Relaxed structures from a DFT study of interstitial F at the coincidence interface of Si-terminated CoSi2(111) with two sheets of graphene

They can include metastable forms and reference structures, such as a clean host or a free molecule. Learned potentials proposed many of the starting structures, and made any amorphous part.

A periodic cell (C84Co36FSi72), relaxed in r2SCAN+rVV10 with the first 69 atoms held:
193
Lattice="5.6295 9.7506 0 -11.259 0 0 0 0 20.6422" pbc="T T T"
C -9.938 0.454 15.361
C -2.432 0.453 15.366
C -4.844 0.918 15.366
C -1.091 0.918 15.361
C -7.257 1.382 15.364
C -3.504 1.382 15.369
C -9.669 1.847 15.358
C -5.916 1.847 15.364
C -8.33 2.31 15.364
C -0.823 2.311 15.358
C -3.235 2.775 15.366
C 0.517 2.775 15.361
C -5.648 3.239 15.358
C -1.894 3.239 15.364
C -8.061 3.704 15.366
C -4.308 3.704 15.361
C -6.72 4.168 15.361
C 0.786 4.169 15.366
C -1.627 4.632 15.364
C 2.126 4.632 15.369
C -4.04 5.097 15.358
C -0.287 5.098 15.364
C -6.452 5.561 15.358
C -2.7 5.56 15.364
C -5.112 6.025 15.361
C 2.394 6.025 15.366
C -0.019 6.489 15.358
C 3.735 6.489 15.364
C -2.432 6.954 15.366
C 1.321 6.954 15.361
C -4.844 7.419 15.366
C -1.091 7.419 15.361
C -3.504 7.883 15.369
C 4.002 7.883 15.364
C -5.916 8.348 15.364
C 1.59 8.347 15.358
C -0.823 8.812 15.358
C 2.929 8.811 15.364
C -3.236 9.276 15.366
C 0.517 9.275 15.361
C -1.895 9.74 15.364
C 5.611 9.74 15.358
Si -9.134 0.296 18.769
Si -5.378 0.299 18.769
Si -1.629 0.3 18.769
Si -3.504 3.547 18.769
Si 0.252 3.55 18.769
Si -7.258 3.551 18.769
Si -5.378 6.8 18.769
Si -1.629 6.801 18.769
Si 2.125 6.797 18.769
Co -9.133 2.464 19.424
Co -5.382 2.466 19.424
Co -1.626 2.467 19.424
Co -7.255 5.717 19.424
Co -3.503 5.714 19.424
Co 0.248 5.716 19.424
Co -5.382 8.966 19.424
Co -1.626 8.968 19.424
Co 2.126 8.964 19.424
Si -7.257 1.382 20.189
Si -3.504 1.382 20.186
Si 0.249 1.382 20.189
Si -5.38 4.632 20.189
Si -1.627 4.632 20.189
Si 2.126 4.632 20.186
Si -3.504 7.883 20.186
Si 0.249 7.883 20.189
Si 4.002 7.883 20.189
Si -9.135 2.466 1.067
Si -5.386 2.468 1.064
Si -1.628 2.468 1.065
Si -7.26 5.716 1.067
Si -3.509 5.717 1.067
Si 0.247 5.715 1.065
Si -5.383 8.968 1.067
Si -1.632 8.968 1.063
Si 2.124 8.966 1.064
Co -7.26 1.383 1.839
Co -3.504 1.385 1.833
Co 0.248 1.385 1.844
Co -5.386 4.634 1.844
Co -1.629 4.634 1.84
Co 2.123 4.633 1.841
Co -3.508 7.887 1.842
Co 0.247 7.883 1.835
Co 4.001 7.884 1.839
Si -9.136 0.303 2.584
Si -5.381 0.301 2.557
Si -1.63 0.3 2.568
Si -7.262 3.549 2.582
Si -3.507 3.551 2.563
Si 0.247 3.551 2.578
Si -5.384 6.802 2.575
Si -1.63 6.802 2.564
Si 2.124 6.801 2.569
Si -7.275 1.378 4.135
Si -3.515 1.379 4.13
Si 0.234 1.38 4.144
Si -5.407 4.629 4.143
Si -1.64 4.625 4.139
Si 2.107 4.625 4.141
Si -3.526 7.886 4.142
Si 0.234 7.871 4.132
Si 3.987 7.876 4.136
Co -5.392 0.29 4.848
Co -9.152 0.306 4.889
Co -1.64 0.294 4.867
Co -7.285 3.541 4.887
Co -3.522 3.549 4.858
Co 0.235 3.544 4.883
Co -5.4 6.797 4.88
Co -1.649 6.793 4.859
Co 2.111 6.791 4.868
Si -5.397 2.457 5.619
Si -1.647 2.461 5.637
Si -3.521 5.712 5.643
Si 0.232 5.715 5.639
Si -1.64 8.964 5.621
Si 2.116 8.957 5.626
Si -9.16 2.467 5.677
Si -7.274 5.71 5.651
Si -5.397 8.964 5.652
Si -5.346 0.266 7.127
Si -9.145 0.3 7.173
Si -1.65 0.293 7.163
Si -7.273 3.537 7.17
Si -3.525 3.549 7.154
Si 0.227 3.548 7.18
Si -5.402 6.798 7.18
Si -1.65 6.799 7.156
Si 2.107 6.801 7.163
Co -5.398 2.45 7.893
Co -1.662 2.471 7.919
Co -7.269 5.7 7.941
Co -3.524 5.712 7.929
Co 0.213 5.721 7.921
Co -5.387 8.961 7.942
Co -1.635 8.97 7.896
Co 2.126 8.95 7.917
Co -9.192 2.486 7.977
Si -7.162 1.316 8.542
Si -3.531 1.373 8.571
Si 0.149 1.36 8.556
Si -5.384 4.614 8.567
Si -1.662 4.636 8.585
Si 2.082 4.71 8.556
Si -3.503 7.873 8.565
Si 0.23 7.888 8.573
Si 3.987 7.874 8.598
F -8.17 1.913 9.726
C -2.475 0.372 12.018
C -2.207 1.765 12.021
C -0.867 2.229 12.033
C -3.28 2.693 12.024
C -0.598 3.621 12.025
C -3.012 4.086 12.014
C 0.743 4.085 12.044
C -5.424 4.55 12.044
C -1.671 4.55 12.007
C -4.083 5.015 12.022
C -6.496 5.479 12.039
C 1.01 5.479 12.03
C -1.402 5.944 12.015
C 2.35 5.943 12.03
C -3.815 6.408 12.022
C -0.063 6.407 12.024
C -6.228 6.872 12.017
C -2.475 6.872 12.027
C -4.888 7.336 12.024
C 2.617 7.336 12.014
C 0.205 7.801 12.034
C 3.959 7.801 12.01
C 1.546 8.265 12.025
C -4.62 8.73 12.05
C 4.227 9.195 12.017
C 1.814 9.658 12.028
C 5.567 9.657 12.045
C -6.229 0.372 12.094
C -8.641 0.835 12.14
C -4.887 0.836 12.059
C -7.299 1.299 12.149
C 0.207 1.3 12.061
C -9.712 1.764 12.11
C -4.62 2.229 12.056
C -7.031 2.693 12.128
C -5.692 3.157 12.079
C 1.815 3.157 12.09
C -8.103 3.622 12.101
C -7.836 5.015 12.055
C -2.207 8.265 12.063
C -0.867 8.729 12.067
C -3.279 9.194 12.088

A periodic cell (C84Co36FSi72), relaxed in r2SCAN+rVV10 with the first 69 atoms held:
193
Lattice="5.6295 9.7506 0 -11.259 0 0 0 0 20.6422" pbc="T T T"
C -9.938 0.454 15.361
C -2.432 0.453 15.366
C -4.844 0.918 15.366
C -1.091 0.918 15.361
C -7.257 1.382 15.364
C -3.504 1.382 15.369
C -9.669 1.847 15.358
C -5.916 1.847 15.364
C -8.33 2.31 15.364
C -0.823 2.311 15.358
C -3.235 2.775 15.366
C 0.517 2.775 15.361
C -5.648 3.239 15.358
C -1.894 3.239 15.364
C -8.061 3.704 15.366
C -4.308 3.704 15.361
C -6.72 4.168 15.361
C 0.786 4.169 15.366
C -1.627 4.632 15.364
C 2.126 4.632 15.369
C -4.04 5.097 15.358
C -0.287 5.098 15.364
C -6.452 5.561 15.358
C -2.7 5.56 15.364
C -5.112 6.025 15.361
C 2.394 6.025 15.366
C -0.019 6.489 15.358
C 3.735 6.489 15.364
C -2.432 6.954 15.366
C 1.321 6.954 15.361
C -4.844 7.419 15.366
C -1.091 7.419 15.361
C -3.504 7.883 15.369
C 4.002 7.883 15.364
C -5.916 8.348 15.364
C 1.59 8.347 15.358
C -0.823 8.812 15.358
C 2.929 8.811 15.364
C -3.236 9.276 15.366
C 0.517 9.275 15.361
C -1.895 9.74 15.364
C 5.611 9.74 15.358
Si -9.134 0.296 18.769
Si -5.378 0.299 18.769
Si -1.629 0.3 18.769
Si -3.504 3.547 18.769
Si 0.252 3.55 18.769
Si -7.258 3.551 18.769
Si -5.378 6.8 18.769
Si -1.629 6.801 18.769
Si 2.125 6.797 18.769
Co -9.133 2.464 19.424
Co -5.382 2.466 19.424
Co -1.626 2.467 19.424
Co -7.255 5.717 19.424
Co -3.503 5.714 19.424
Co 0.248 5.716 19.424
Co -5.382 8.966 19.424
Co -1.626 8.968 19.424
Co 2.126 8.964 19.424
Si -7.257 1.382 20.189
Si -3.504 1.382 20.186
Si 0.249 1.382 20.189
Si -5.38 4.632 20.189
Si -1.627 4.632 20.189
Si 2.126 4.632 20.186
Si -3.504 7.883 20.186
Si 0.249 7.883 20.189
Si 4.002 7.883 20.189
Si -9.137 2.462 1.059
Si -5.382 2.46 1.063
Si -1.626 2.463 1.059
Si -7.261 5.716 1.063
Si -3.501 5.716 1.063
Si 0.248 5.716 1.064
Si -5.382 8.966 1.059
Si -1.627 8.963 1.064
Si 2.123 8.963 1.064
Co -7.257 1.378 1.841
Co -3.505 1.378 1.839
Co 0.248 1.38 1.834
Co -5.38 4.631 1.831
Co -1.625 4.632 1.841
Co 2.123 4.632 1.839
Co -3.502 7.883 1.839
Co 0.248 7.881 1.846
Co 3.998 7.883 1.841
Si -9.136 0.298 2.564
Si -5.381 0.295 2.575
Si -1.627 0.298 2.564
Si -7.257 3.548 2.554
Si -3.505 3.548 2.554
Si 0.249 3.545 2.564
Si -5.381 6.798 2.554
Si -1.626 6.799 2.575
Si 2.123 6.798 2.575
Si -7.26 1.368 4.134
Si -3.524 1.368 4.132
Si 0.238 1.369 4.117
Si -5.392 4.619 4.122
Si -1.643 4.626 4.133
Si 2.117 4.627 4.132
Si -3.51 7.862 4.132
Si 0.238 7.869 4.144
Si 3.986 7.862 4.133
Co -5.392 6.774 4.85
Co -9.136 0.28 4.863
Co -5.392 0.284 4.886
Co -1.649 0.28 4.862
Co -7.259 3.541 4.851
Co -3.525 3.541 4.851
Co 0.237 3.546 4.864
Co -1.638 6.786 4.886
Co 2.113 6.786 4.886
Si -9.141 2.454 5.565
Si -5.392 2.453 5.633
Si -1.643 2.454 5.566
Si -7.267 5.702 5.632
Si -3.516 5.702 5.632
Si 0.238 5.707 5.646
Si -5.392 8.948 5.564
Si -1.635 8.95 5.646
Si 2.11 8.95 5.645
Si -7.238 3.551 7.143
Si -3.544 3.551 7.142
Si -5.391 6.75 7.141
Si -9.124 0.272 7.165
Si -5.392 0.286 7.186
Si -1.661 0.272 7.164
Si 0.239 3.558 7.165
Si -1.64 6.782 7.185
Si 2.116 6.784 7.186
Co -9.114 2.467 7.8
Co -1.668 2.467 7.802
Co -5.394 8.916 7.8
Co -5.392 2.454 7.922
Co -7.265 5.699 7.922
Co -3.518 5.698 7.922
Co 0.238 5.705 7.942
Co -1.635 8.947 7.941
Co 2.109 8.948 7.94
Si 0.237 1.366 8.358
Si -7.274 1.382 8.549
Si -3.509 1.384 8.544
Si -1.65 4.603 8.549
Si 2.126 4.604 8.543
Si -3.535 7.864 8.543
Si 4.006 7.865 8.548
Si -5.392 4.617 8.582
Si 0.237 7.867 8.583
F 0.259 1.365 9.948
C -6.233 0.43 12.034
C -4.892 0.894 12.033
C -4.623 2.287 12.037
C -5.696 3.215 12.033
C -5.428 4.609 12.029
C -7.841 5.072 12.04
C -4.087 5.073 12.032
C -6.501 5.537 12.033
C 1.005 5.536 12.049
C -1.407 6.001 12.033
C 2.346 6.001 12.034
C -3.82 6.466 12.038
C -0.067 6.465 12.032
C -2.479 6.93 12.033
C 2.614 7.395 12.033
C 0.201 7.859 12.022
C -2.212 8.324 12.05
C 1.542 8.324 12.032
C -0.872 8.788 12.033
C 1.811 9.716 12.047
C -2.478 0.43 12.108
C -8.647 0.895 12.139
C -7.307 1.358 12.068
C -2.209 1.823 12.134
C -7.036 2.752 12.056
C -3.282 2.751 12.066
C 1.809 3.213 12.14
C -8.11 3.679 12.071
C -0.603 3.677 12.135
C -3.016 4.144 12.052
C 0.737 4.143 12.111
C -1.674 4.607 12.064
C -6.232 6.93 12.054
C -4.893 7.396 12.069
C 3.955 7.86 12.064
C -4.626 8.789 12.137
C -3.285 9.252 12.111
C 4.224 9.253 12.134
C -9.718 1.822 12.225
C -0.87 2.286 12.219
C 5.562 9.717 12.22
C 0.201 1.358 12.294

A slab (C84Co36Si72), relaxed in r2SCAN+rVV10 with the first 69 atoms held:
192
Lattice="5.6295 9.7506 0 -11.259 0 0 0 0 30.24" pbc="T T F"
C -9.938 0.454 9.83
C -2.432 0.453 9.834
C -4.844 0.918 9.834
C -1.091 0.918 9.83
C -7.257 1.382 9.833
C -3.504 1.382 9.837
C -9.669 1.847 9.827
C -5.916 1.847 9.832
C -8.33 2.31 9.832
C -0.823 2.311 9.827
C -3.235 2.775 9.834
C 0.518 2.775 9.83
C -5.648 3.239 9.827
C -1.894 3.239 9.832
C -8.061 3.704 9.834
C -4.308 3.704 9.83
C -6.72 4.168 9.83
C 0.786 4.168 9.834
C -1.627 4.632 9.833
C 2.126 4.632 9.837
C -4.04 5.097 9.827
C -0.287 5.098 9.832
C -6.453 5.561 9.827
C -2.7 5.56 9.832
C -5.112 6.025 9.83
C 2.394 6.025 9.834
C -0.019 6.489 9.827
C 3.735 6.489 9.832
C -2.432 6.954 9.834
C 1.321 6.954 9.83
C -4.844 7.419 9.834
C -1.091 7.418 9.83
C -3.504 7.883 9.837
C 4.002 7.883 9.833
C -5.916 8.348 9.832
C 1.59 8.347 9.827
C -0.823 8.811 9.827
C 2.929 8.811 9.832
C -3.235 9.275 9.834
C 0.518 9.275 9.83
C -1.894 9.74 9.832
C 5.611 9.74 9.827
Si -9.134 0.296 13.237
Si -5.378 0.3 13.237
Si -1.629 0.3 13.237
Si -3.504 3.547 13.237
Si 0.252 3.55 13.237
Si -7.258 3.551 13.237
Si -5.378 6.8 13.237
Si -1.629 6.801 13.237
Si 2.125 6.797 13.237
Co -9.133 2.464 13.892
Co -5.382 2.466 13.892
Co -1.626 2.467 13.892
Co -7.255 5.717 13.892
Co -3.503 5.714 13.892
Co 0.248 5.716 13.892
Co -5.382 8.966 13.892
Co -1.626 8.967 13.892
Co 2.126 8.964 13.892
Si -7.257 1.382 14.658
Si -3.504 1.382 14.655
Si 0.249 1.382 14.657
Si -5.38 4.632 14.657
Si -1.627 4.632 14.658
Si 2.126 4.632 14.655
Si -3.504 7.883 14.655
Si 0.249 7.883 14.657
Si 4.002 7.883 14.658
C -6.329 0.446 6.459
C -2.576 0.446 6.459
C -8.742 0.91 6.459
C -4.989 0.91 6.459
C -7.401 1.375 6.459
C 0.105 1.375 6.458
C -9.814 1.839 6.459
C -2.308 1.839 6.459
C -4.72 2.303 6.459
C -0.968 2.303 6.459
C -7.133 2.768 6.459
C -3.38 2.767 6.459
C -5.793 3.232 6.459
C 1.713 3.232 6.459
C -8.205 3.696 6.459
C -0.699 3.696 6.459
C -3.112 4.16 6.459
C 0.641 4.16 6.459
C -5.524 4.625 6.459
C -1.772 4.625 6.459
C -7.937 5.089 6.459
C -4.184 5.089 6.459
C -6.597 5.554 6.459
C 0.909 5.553 6.459
C -1.503 6.018 6.459
C 2.249 6.018 6.459
C -3.916 6.482 6.459
C -0.163 6.482 6.459
C -6.329 6.947 6.459
C -2.576 6.946 6.459
C -4.989 7.411 6.459
C 2.518 7.411 6.459
C 0.105 7.875 6.459
C 3.858 7.875 6.459
C -2.308 8.339 6.459
C 1.445 8.339 6.459
C -4.72 8.804 6.459
C -0.968 8.804 6.459
C -3.38 9.268 6.459
C 4.126 9.268 6.459
C 1.713 9.732 6.459
C 5.466 9.732 6.459
Si -9.134 2.463 16.178
Si -5.381 2.463 16.178
Si -1.628 2.463 16.178
Si -7.257 5.713 16.178
Si -3.505 5.713 16.178
Si 0.248 5.713 16.178
Si -5.381 8.963 16.178
Si -1.628 8.964 16.178
Si 2.125 8.962 16.178
Co -7.257 1.38 16.955
Co -3.504 1.379 16.952
Co 0.25 1.38 16.954
Co -5.381 4.63 16.954
Co -1.627 4.629 16.955
Co 2.126 4.63 16.953
Co -3.503 7.88 16.952
Co 0.249 7.88 16.954
Co 4.002 7.88 16.955
Si -9.133 0.296 17.687
Si -5.38 0.296 17.687
Si -1.627 0.296 17.687
Si -7.257 3.547 17.687
Si -3.504 3.546 17.687
Si 0.249 3.546 17.687
Si -5.38 6.797 17.687
Si -1.628 6.796 17.687
Si 2.126 6.796 17.687
Si -7.27 1.367 19.256
Si -3.517 1.367 19.254
Si 0.236 1.367 19.255
Si -5.394 4.617 19.255
Si -1.641 4.617 19.256
Si 2.112 4.617 19.254
Si -3.517 7.867 19.254
Si 0.236 7.867 19.256
Si 3.989 7.867 19.256
Co -9.146 0.283 19.988
Co -5.393 0.284 19.988
Co -1.64 0.283 19.988
Co -7.27 3.534 19.988
Co -3.517 3.533 19.988
Co 0.236 3.534 19.988
Co -5.393 6.784 19.988
Co -1.641 6.783 19.988
Co 2.113 6.784 19.988
Si -9.146 2.45 20.762
Si -5.393 2.451 20.762
Si -1.64 2.45 20.761
Si -7.269 5.701 20.761
Si -3.516 5.7 20.762
Si 0.237 5.701 20.762
Si -5.393 8.951 20.762
Si -1.64 8.951 20.762
Si 2.113 8.951 20.761
Si -9.147 0.282 22.29
Si -5.394 0.282 22.289
Si -1.641 0.281 22.289
Si -7.27 3.532 22.29
Si -3.517 3.532 22.29
Si 0.236 3.532 22.29
Si -5.394 6.782 22.29
Si -1.641 6.782 22.29
Si 2.112 6.782 22.289
Co -9.147 2.447 23.044
Co -5.395 2.447 23.045
Co -1.642 2.447 23.044
Co -7.271 5.698 23.044
Co -3.518 5.697 23.045
Co 0.235 5.697 23.045
Co -5.394 8.948 23.044
Co -1.642 8.948 23.044
Co 2.111 8.947 23.044
Si -7.271 1.364 23.7
Si -3.518 1.364 23.7
Si 0.235 1.364 23.7
Si -5.395 4.614 23.7
Si -1.642 4.614 23.7
Si 2.111 4.614 23.7
Si -3.518 7.864 23.7
Si 0.235 7.864 23.7
Si 3.988 7.864 23.7

A slab (C84Co36FSi72), relaxed in r2SCAN+rVV10 with the first 69 atoms held:
193
Lattice="5.6295 9.7506 0 -11.259 0 0 0 0 30.24" pbc="T T F"
C -9.938 0.454 9.83
C -2.432 0.453 9.834
C -4.844 0.918 9.834
C -1.091 0.918 9.83
C -7.257 1.382 9.833
C -3.504 1.382 9.837
C -9.669 1.847 9.827
C -5.916 1.847 9.832
C -8.33 2.31 9.832
C -0.823 2.311 9.827
C -3.235 2.775 9.834
C 0.517 2.775 9.83
C -5.648 3.239 9.827
C -1.894 3.239 9.832
C -8.061 3.704 9.834
C -4.308 3.704 9.83
C -6.72 4.168 9.83
C 0.786 4.169 9.834
C -1.627 4.632 9.833
C 2.126 4.632 9.837
C -4.04 5.097 9.827
C -0.287 5.098 9.832
C -6.452 5.561 9.827
C -2.7 5.56 9.832
C -5.112 6.025 9.83
C 2.394 6.025 9.834
C -0.019 6.489 9.827
C 3.735 6.489 9.832
C -2.432 6.954 9.834
C 1.321 6.954 9.83
C -4.844 7.419 9.834
C -1.091 7.419 9.83
C -3.504 7.883 9.837
C 4.002 7.883 9.833
C -5.916 8.348 9.832
C 1.59 8.347 9.827
C -0.823 8.812 9.827
C 2.929 8.811 9.832
C -3.236 9.276 9.834
C 0.517 9.275 9.83
C -1.895 9.74 9.832
C 5.611 9.74 9.827
Si -9.134 0.296 13.237
Si -5.378 0.299 13.237
Si -1.629 0.3 13.237
Si -3.504 3.547 13.237
Si 0.252 3.55 13.237
Si -7.258 3.551 13.237
Si -5.378 6.8 13.237
Si -1.629 6.801 13.237
Si 2.125 6.797 13.237
Co -9.133 2.464 13.892
Co -5.382 2.466 13.892
Co -1.626 2.467 13.892
Co -7.255 5.717 13.892
Co -3.503 5.714 13.892
Co 0.248 5.716 13.892
Co -5.382 8.966 13.892
Co -1.626 8.968 13.892
Co 2.126 8.964 13.892
Si -7.257 1.382 14.658
Si -3.504 1.382 14.655
Si 0.249 1.382 14.657
Si -5.38 4.632 14.657
Si -1.627 4.632 14.658
Si 2.126 4.632 14.655
Si -3.504 7.883 14.655
Si 0.249 7.883 14.657
Si 4.002 7.883 14.658
C -6.181 0.423 6.459
C -2.429 0.423 6.459
C -8.594 0.888 6.459
C -4.841 0.888 6.459
C -7.254 1.352 6.459
C 0.252 1.352 6.459
C -9.667 1.816 6.459
C -2.16 1.816 6.459
C -4.573 2.281 6.459
C -0.82 2.28 6.459
C -6.986 2.745 6.459
C -3.233 2.745 6.459
C -9.398 3.209 6.459
C -5.645 3.209 6.459
C -8.058 3.674 6.459
C -0.552 3.674 6.459
C -2.965 4.138 6.459
C 0.788 4.138 6.459
C -5.377 4.602 6.459
C -1.624 4.602 6.459
C -7.79 5.067 6.459
C -4.037 5.066 6.459
C -6.45 5.531 6.459
C 1.056 5.531 6.459
C -1.356 5.995 6.459
C 2.397 5.995 6.459
C -3.769 6.459 6.459
C -0.016 6.459 6.459
C -6.181 6.924 6.459
C -2.429 6.924 6.459
C -4.841 7.388 6.459
C 2.665 7.388 6.459
C 0.252 7.852 6.459
C 4.005 7.852 6.459
C -2.16 8.317 6.459
C 1.592 8.317 6.459
C -4.573 8.781 6.459
C -0.82 8.781 6.459
C -3.233 9.245 6.459
C 4.273 9.245 6.459
C -5.645 9.71 6.459
C 1.861 9.71 6.459
Si -9.132 2.462 16.174
Si -5.385 2.462 16.174
Si -1.628 2.461 16.178
Si -7.258 5.715 16.177
Si -3.508 5.715 16.178
Si 0.251 5.716 16.178
Si -5.382 8.965 16.177
Si -1.628 8.968 16.174
Si 2.124 8.964 16.177
Co -7.258 1.381 16.957
Co -3.506 1.379 16.957
Co 0.25 1.379 16.958
Co -5.384 4.631 16.959
Co -1.628 4.631 16.951
Co 2.128 4.631 16.956
Co -3.506 7.884 16.956
Co 0.25 7.884 16.958
Co 4.002 7.882 16.958
Si -9.132 0.299 17.693
Si -5.383 0.299 17.694
Si -1.628 0.297 17.688
Si -7.258 3.545 17.694
Si -3.504 3.548 17.679
Si 0.249 3.548 17.679
Si -5.382 6.799 17.688
Si -1.628 6.798 17.678
Si 2.126 6.799 17.689
Si -7.269 1.371 19.248
Si -1.64 4.62 19.247
Si -3.516 1.369 19.256
Si 0.236 1.369 19.257
Si -5.394 4.621 19.257
Si 2.114 4.621 19.255
Si -3.518 7.871 19.256
Si 0.238 7.871 19.256
Si 3.99 7.871 19.26
Co -9.148 0.286 19.999
Co -5.391 0.286 20
Co -1.64 0.287 19.997
Co -7.27 3.539 20
Co -3.513 3.539 19.98
Co 0.233 3.539 19.979
Co -5.394 6.787 19.997
Co -1.64 6.783 19.979
Co 2.114 6.787 19.997
Si -9.145 2.454 20.734
Si -5.393 2.454 20.735
Si -1.639 8.955 20.734
Si -1.639 2.455 20.754
Si -7.269 5.704 20.763
Si -3.515 5.704 20.754
Si 0.236 5.704 20.754
Si -5.392 8.955 20.762
Si 2.114 8.954 20.763
Si -9.141 0.289 22.317
Si -5.398 0.289 22.317
Si -1.64 0.288 22.298
Si -7.269 3.53 22.317
Si -3.505 3.543 22.276
Si 0.225 3.543 22.275
Si -5.391 6.785 22.298
Si -1.64 6.773 22.275
Si 2.111 6.785 22.298
Co -9.157 2.458 22.993
Co -5.382 2.458 22.994
Co -1.64 2.456 23.039
Co -7.27 5.705 23.047
Co -3.514 5.7 23.039
Co 0.233 5.7 23.039
Co -1.641 8.939 22.992
Co -5.396 8.95 23.045
Co 2.115 8.951 23.046
Si -3.518 1.377 23.678
Si 0.237 1.377 23.677
Si -5.386 4.613 23.678
Si -1.641 4.619 23.7
Si 2.105 4.613 23.678
Si -3.509 7.866 23.678
Si 0.227 7.866 23.678
Si 3.989 7.869 23.697
Si -7.271 1.368 23.771
F -7.268 1.369 25.378

A slab (C84Co36FSi72), relaxed in r2SCAN+rVV10 with the first 69 atoms held:
193
Lattice="5.6295 9.7506 0 -11.259 0 0 0 0 30.24" pbc="T T F"
C -9.938 0.454 9.83
C -2.432 0.453 9.834
C -4.844 0.918 9.834
C -1.091 0.918 9.83
C -7.257 1.382 9.833
C -3.504 1.382 9.837
C -9.669 1.847 9.827
C -5.916 1.847 9.832
C -8.33 2.31 9.832
C -0.823 2.311 9.827
C -3.235 2.775 9.834
C 0.517 2.775 9.83
C -5.648 3.239 9.827
C -1.894 3.239 9.832
C -8.061 3.704 9.834
C -4.308 3.704 9.83
C -6.72 4.168 9.83
C 0.786 4.169 9.834
C -1.627 4.632 9.833
C 2.126 4.632 9.837
C -4.04 5.097 9.827
C -0.287 5.098 9.832
C -6.452 5.561 9.827
C -2.7 5.56 9.832
C -5.112 6.025 9.83
C 2.394 6.025 9.834
C -0.019 6.489 9.827
C 3.735 6.489 9.832
C -2.432 6.954 9.834
C 1.321 6.954 9.83
C -4.844 7.419 9.834
C -1.091 7.419 9.83
C -3.504 7.883 9.837
C 4.002 7.883 9.833
C -5.916 8.348 9.832
C 1.59 8.347 9.827
C -0.823 8.812 9.827
C 2.929 8.811 9.832
C -3.236 9.276 9.834
C 0.517 9.275 9.83
C -1.895 9.74 9.832
C 5.611 9.74 9.827
Si -9.134 0.296 13.237
Si -5.378 0.299 13.237
Si -1.629 0.3 13.237
Si -3.504 3.547 13.237
Si 0.252 3.55 13.237
Si -7.258 3.551 13.237
Si -5.378 6.8 13.237
Si -1.629 6.801 13.237
Si 2.125 6.797 13.237
Co -9.133 2.464 13.892
Co -5.382 2.466 13.892
Co -1.626 2.467 13.892
Co -7.255 5.717 13.892
Co -3.503 5.714 13.892
Co 0.248 5.716 13.892
Co -5.382 8.966 13.892
Co -1.626 8.968 13.892
Co 2.126 8.964 13.892
Si -7.257 1.382 14.658
Si -3.504 1.382 14.655
Si 0.249 1.382 14.657
Si -5.38 4.632 14.657
Si -1.627 4.632 14.658
Si 2.126 4.632 14.655
Si -3.504 7.883 14.655
Si 0.249 7.883 14.657
Si 4.002 7.883 14.658
F -9.621 1.789 4.527
C -9.621 1.79 6.051
C -8.532 0.847 6.374
C -7.212 1.32 6.436
C 0.277 1.319 6.375
C -0.774 2.248 6.435
C -6.939 2.72 6.431
C -9.348 3.205 6.375
C -0.508 3.648 6.431
C -8.018 3.651 6.434
C 0.841 4.111 6.436
C -4.527 8.754 6.431
C -3.181 9.223 6.434
C -5.603 9.689 6.436
C -6.136 0.395 6.487
C -2.384 0.397 6.493
C -4.796 0.861 6.496
C -2.118 1.789 6.484
C -4.529 2.253 6.484
C -3.19 2.717 6.487
C -5.606 3.182 6.465
C -2.92 4.111 6.477
C -5.332 4.577 6.477
C -1.574 4.571 6.466
C -7.744 5.044 6.483
C -3.991 5.04 6.48
C -6.403 5.508 6.486
C 1.104 5.506 6.487
C -1.309 5.969 6.484
C 2.443 5.971 6.492
C -3.722 6.433 6.477
C 0.031 6.433 6.496
C -6.136 6.9 6.484
C -2.38 6.895 6.486
C -4.792 7.369 6.465
C 2.711 7.364 6.503
C 0.3 7.825 6.502
C 4.051 7.827 6.496
C -2.112 8.289 6.483
C 1.638 8.29 6.505
C -0.773 8.754 6.492
C 4.317 9.22 6.487
C 1.904 9.683 6.503
Si -9.134 2.463 16.178
Si -5.382 2.464 16.178
Si -1.628 2.464 16.178
Si -7.258 5.714 16.178
Si -3.505 5.714 16.178
Si 0.248 5.714 16.178
Si -5.382 8.964 16.178
Si -1.628 8.964 16.178
Si 2.125 8.964 16.178
Co -7.257 1.381 16.955
Co -3.504 1.381 16.953
Co 0.249 1.381 16.954
Co -5.381 4.631 16.954
Co -1.628 4.631 16.955
Co 2.125 4.631 16.953
Co -3.504 7.881 16.953
Co 0.249 7.881 16.954
Co 4.002 7.881 16.955
Si -9.134 0.297 17.687
Si -5.381 0.298 17.687
Si -1.628 0.298 17.687
Si -7.257 3.548 17.687
Si -3.504 3.547 17.687
Si 0.249 3.548 17.687
Si -5.38 6.798 17.687
Si -1.628 6.798 17.687
Si 2.125 6.798 17.687
Si -7.27 1.369 19.256
Si -3.517 1.369 19.254
Si 0.236 1.369 19.255
Si -5.394 4.619 19.256
Si -1.641 4.619 19.256
Si 2.112 4.619 19.254
Si -3.517 7.869 19.254
Si 0.236 7.869 19.256
Si 3.989 7.869 19.256
Co -9.147 0.285 19.988
Co -5.394 0.286 19.988
Co -1.641 0.286 19.988
Co -7.27 3.536 19.988
Co -3.517 3.535 19.988
Co 0.236 3.536 19.988
Co -5.394 6.786 19.988
Co -1.641 6.786 19.988
Co 2.112 6.786 19.988
Si -9.146 2.453 20.762
Si -5.393 2.453 20.762
Si -1.64 2.453 20.762
Si -7.269 5.703 20.762
Si -3.516 5.703 20.762
Si 0.236 5.703 20.762
Si -5.393 8.953 20.762
Si -1.64 8.953 20.762
Si 2.113 8.953 20.762
Si -9.147 0.285 22.29
Si -5.394 0.285 22.29
Si -1.641 0.285 22.29
Si -7.271 3.535 22.29
Si -3.518 3.535 22.29
Si 0.235 3.535 22.29
Si -5.394 6.785 22.29
Si -1.641 6.785 22.29
Si 2.112 6.785 22.29
Co -9.148 2.45 23.044
Co -5.395 2.45 23.044
Co -1.641 2.45 23.044
Co -7.271 5.701 23.044
Co -3.518 5.7 23.044
Co 0.235 5.701 23.044
Co -5.394 8.951 23.044
Co -1.642 8.951 23.044
Co 2.111 8.951 23.044
Si -7.271 1.367 23.7
Si -3.518 1.367 23.7
Si 0.235 1.367 23.7
Si -5.395 4.617 23.7
Si -1.642 4.617 23.7
Si 2.111 4.617 23.7
Si -3.518 7.867 23.7
Si 0.235 7.867 23.7
Si 3.988 7.867 23.7
